Relaxed crystal structures

NaCu3O2 (Ibam), relaxed in HSE06:
{"group": "Ibam", "cell": {"a": 5.958, "b": 9.496, "c": 5.546}, "sites": [["Na", "4a", 0, 0, 0.25], ["Cu", "4d", 0.5, 0, 0], ["Cu", "8e", 0.25, 0.25, 0.25], ["O", "8j", 0.2461, 0.1197, 0]]}
